Relaxed structures from a DFT study of these cases:
- a Si dangling bond (backed by two Si and one O) with P in place of the Si near the interface of SiO2 on Si(001)
- a Si dangling bond (backed by two Si and one O) near the interface of SiO2 on Si(001)

They can include metastable forms and reference structures, such as a clean host or a free molecule. Learned potentials proposed many of the starting structures, and made any amorphous part.

A periodic cell (H5O86PSi165), relaxed in HSE06:
257
Lattice="12.1738 0 0 0 12.1738 0 -0.3008 0.1299 29.8115" pbc="T T T"
O 0.971 8.329 0.036
O 5.983 6.079 0.133
Si 9.372 11.262 0.131
O 3.824 1.374 0.254
Si 2.465 8.954 0.421
O 10.435 10.116 0.515
Si 2.271 0.922 0.569
Si 4.492 5.559 0.647
Si 5.302 1.913 0.723
Si 7.468 6.624 0.699
Si 11.728 7.685 0.657
Si 7.132 10.569 0.657
Si 11.913 3.911 0.77
Si 9.567 3.295 0.93
O 9.868 0.33 1.021
Si 2.33 10.98 1.706
Si 3.525 7.343 1.838
Si 10.916 9.438 1.948
Si 6.122 0.075 1.952
Si 1.123 2.433 1.975
Si 12.105 5.875 2.008
Si 7.212 8.593 1.959
Si 4.827 3.739 2.078
Si 8.42 4.975 2.065
Si 9.664 1.4 2.242
Si 0.526 10.414 3.188
Si 4.181 11.556 3.167
Si 2.929 3.142 3.33
Si 1.774 6.642 3.276
Si 5.33 8.01 3.257
Si 6.645 4.285 3.425
Si 10.255 5.558 3.411
Si 9.048 9.093 3.353
Si 7.811 0.686 3.458
Si 11.588 1.777 3.466
Si 3.552 1.22 4.574
Si 1.134 8.547 4.561
Si 4.756 9.801 4.647
Si 10.883 3.676 4.706
Si 2.372 4.917 4.736
Si 5.996 6.179 4.654
Si 8.447 10.959 4.689
Si -0.043 12.107 4.741
Si 7.207 2.482 4.803
Si 9.659 7.344 4.781
Si 1.787 0.608 6.029
Si 5.335 1.832 6.032
Si 11.531 7.97 6.034
Si 2.935 9.152 5.99
Si 6.599 10.365 6.025
Si 9.069 3.071 6.087
Si 0.528 4.302 6.056
Si 4.208 5.528 6.05
Si 7.804 6.734 6.071
Si 10.266 11.554 6.062
Si 9.672 1.228 7.405
Si 1.15 2.452 7.377
Si 4.779 3.674 7.39
Si 8.431 4.899 7.419
Si -0.068 6.131 7.398
Si 3.571 7.348 7.391
Si 7.207 8.556 7.419
Si 10.883 9.753 7.429
Si 2.362 10.965 7.39
Si 5.988 12.193 7.387
Si 7.824 0.637 8.738
Si 11.498 1.856 8.746
Si 2.963 3.073 8.749
Si 10.273 5.516 8.749
Si 6.602 4.269 8.762
Si 1.757 6.715 8.755
Si 5.392 7.935 8.776
Si 9.045 9.14 8.777
Si 0.535 10.392 8.763
Si 4.175 11.572 8.755
Si -0.071 0.053 10.117
Si 3.57 1.242 10.102
Si 7.233 2.456 10.117
Si 10.9 3.689 10.107
Si 2.371 4.887 10.122
Si 5.988 6.088 10.136
Si 9.636 7.296 10.132
Si 1.127 8.541 10.088
Si 4.787 9.764 10.119
Si 8.437 10.995 10.099
Si 11.482 7.91 11.442
Si 2.948 9.132 11.439
Si 10.261 11.626 11.45
Si 1.748 0.66 11.482
Si 5.402 1.84 11.458
Si 9.063 3.103 11.461
Si 0.565 4.259 11.483
Si 4.171 5.488 11.522
Si 7.816 6.673 11.508
Si 6.612 10.396 11.46
Si 10.837 9.753 12.737
Si 9.679 1.299 12.812
Si -0.034 6.093 12.805
Si 3.531 7.343 12.848
Si 7.185 8.548 12.778
Si 2.336 10.959 12.758
Si 6.012 12.216 12.84
Si 1.179 2.463 12.91
Si 4.804 3.633 12.854
Si 8.444 4.859 12.917
Si 9.002 9.193 14.088
Si 0.498 10.308 14.059
Si 4.142 11.551 14.119
Si 7.851 0.747 14.174
Si 11.478 1.876 14.229
Si 10.358 5.499 14.179
Si 1.737 6.69 14.242
Si 5.372 7.979 14.155
Si 3.046 3.008 14.291
Si 6.578 4.22 14.279
Si 9.722 7.404 15.406
Si 8.477 11.066 15.424
Si 11.992 12.082 15.413
Si 5.979 6.167 15.479
Si 1.067 8.552 15.538
Si 4.801 9.796 15.533
Si 3.565 1.084 15.615
Si 10.92 3.703 15.637
Si 2.501 4.894 15.602
Si 7.144 2.389 15.754
Si 7.948 6.604 16.635
Si 6.501 10.933 16.744
Si 1.725 0.086 16.786
Si 11.246 8.496 16.832
Si 2.849 9.367 16.804
P 10.259 11.519 16.797
Si 8.885 3.563 16.888
Si 0.677 4.331 16.929
Si 5.527 1.026 16.984
Si 4.309 5.578 17.005
O 8.296 5.077 17.102
O 10.713 10 17.204
O 2.315 10.823 17.308
O 0.378 5.785 17.596
H 4.796 4.354 17.707
O 7.858 7.637 17.893
O 3.089 8.43 18.138
O 6.9 10.163 18.148
O 1.229 0.773 18.173
O 1.056 3.358 18.182
O 11.329 7.878 18.341
O 9.223 3.138 18.431
Si 4.159 7.309 18.639
Si 11.69 6.386 18.819
Si 7.042 8.687 18.798
O 5.553 8.082 18.942
Si 1.574 2.087 19.028
O 10.355 5.509 18.993
Si 4.597 1.314 19.197
O 3.187 2.158 19.214
Si 9.672 4.178 19.596
O 4.309 12.003 19.817
O 3.731 6.732 20.118
O 5.614 2.105 20.179
O 0.397 6.394 20.152
O 7.839 8.836 20.19
O 0.779 1.978 20.433
O 10.777 3.437 20.473
O 8.413 4.655 20.458
H 2.116 11.006 20.617
O 6.085 5.748 20.798
O 10.577 0.894 21.128
O 7.985 1.464 21.09
H 2.4 7.997 21.078
O 8.723 11.152 21.142
Si 3.448 11.391 21.074
Si 11.532 2.209 21.166
Si 4.709 6.368 21.379
Si 6.535 2.024 21.505
Si 7.265 4.929 21.531
Si 8.116 9.706 21.525
Si 0.528 6.986 21.644
Si 9.109 0.45 21.655
O 1.705 8.083 21.734
O 4.192 10.107 21.713
O 6.704 3.519 22.091
O 11.314 7.684 22.054
O 3.338 0.362 22.216
O 5.045 7.705 22.205
O 4.01 5.238 22.291
O 6.71 9.822 22.299
O 9.173 9.027 22.516
O 5.846 1.088 22.642
O 0.785 5.719 22.615
Si 5.231 9.261 22.599
O 11.771 2.661 22.7
O 7.758 5.816 22.792
Si 4.324 1.148 23.217
O 3.886 2.695 23.176
O 9.959 4.568 23.204
Si 10.374 8.243 23.223
O 9.043 0.548 23.271
Si 3.875 4.247 23.561
Si 11.005 3.517 23.839
Si 8.95 5.642 23.87
Si 1.078 5.334 24.146
O 9.73 7.033 24.091
O 11.257 9.154 24.233
O 5.002 9.423 24.201
O 2.458 4.534 24.259
O 11.303 0.244 24.483
Si 9.856 0.944 24.6
O 4.234 0.468 24.691
O -0.082 4.343 24.7
O 5.041 4.532 24.653
O 10.119 2.528 24.753
O 1.145 6.683 25.015
O 1.695 11.998 24.982
O 4.801 7.059 25.162
O 8.409 5.11 25.287
Si 5.435 8.511 25.471
O 7.057 8.502 25.639
Si 0.221 12.155 25.628
Si 11.174 9.373 25.843
Si 3.084 12.283 25.773
O 9.068 0.457 25.901
Si 4.946 5.612 25.854
O 9.588 9.413 26.128
O -0.248 10.744 26.305
Si 1.127 7.375 26.469
O 2.262 8.525 26.512
O 0.319 1.304 26.599
O 11.873 8.131 26.631
Si 8.073 9.27 26.647
O 2.91 1.395 26.75
O 6.282 5.727 26.738
O 3.306 11.011 26.737
Si 7.755 5.075 26.756
O 3.686 5.214 26.762
O 7.471 10.762 26.832
O 4.811 8.989 26.89
O 7.468 3.559 27.214
Si 8.295 12.105 27.196
Si 3.316 9.487 27.266
Si 1.562 1.924 27.481
O 1.753 3.544 27.639
O 1.4 6.2 27.568
O 7.295 1.046 27.776
Si 2.487 5 27.811
O 8.72 5.89 27.774
O 8.164 8.48 28.052
Si 7.296 2.521 28.429
O 9.332 11.731 28.377
Si 8.736 7.159 28.811
O 1.285 1.214 28.911
O 3.007 9.393 28.854
H -0.165 4.274 29.171
H 6.04 10.482 29.229
O 5.903 2.592 29.267
O 3.172 5.176 29.271
O 8.561 2.82 29.381
O 10.262 7.428 29.35
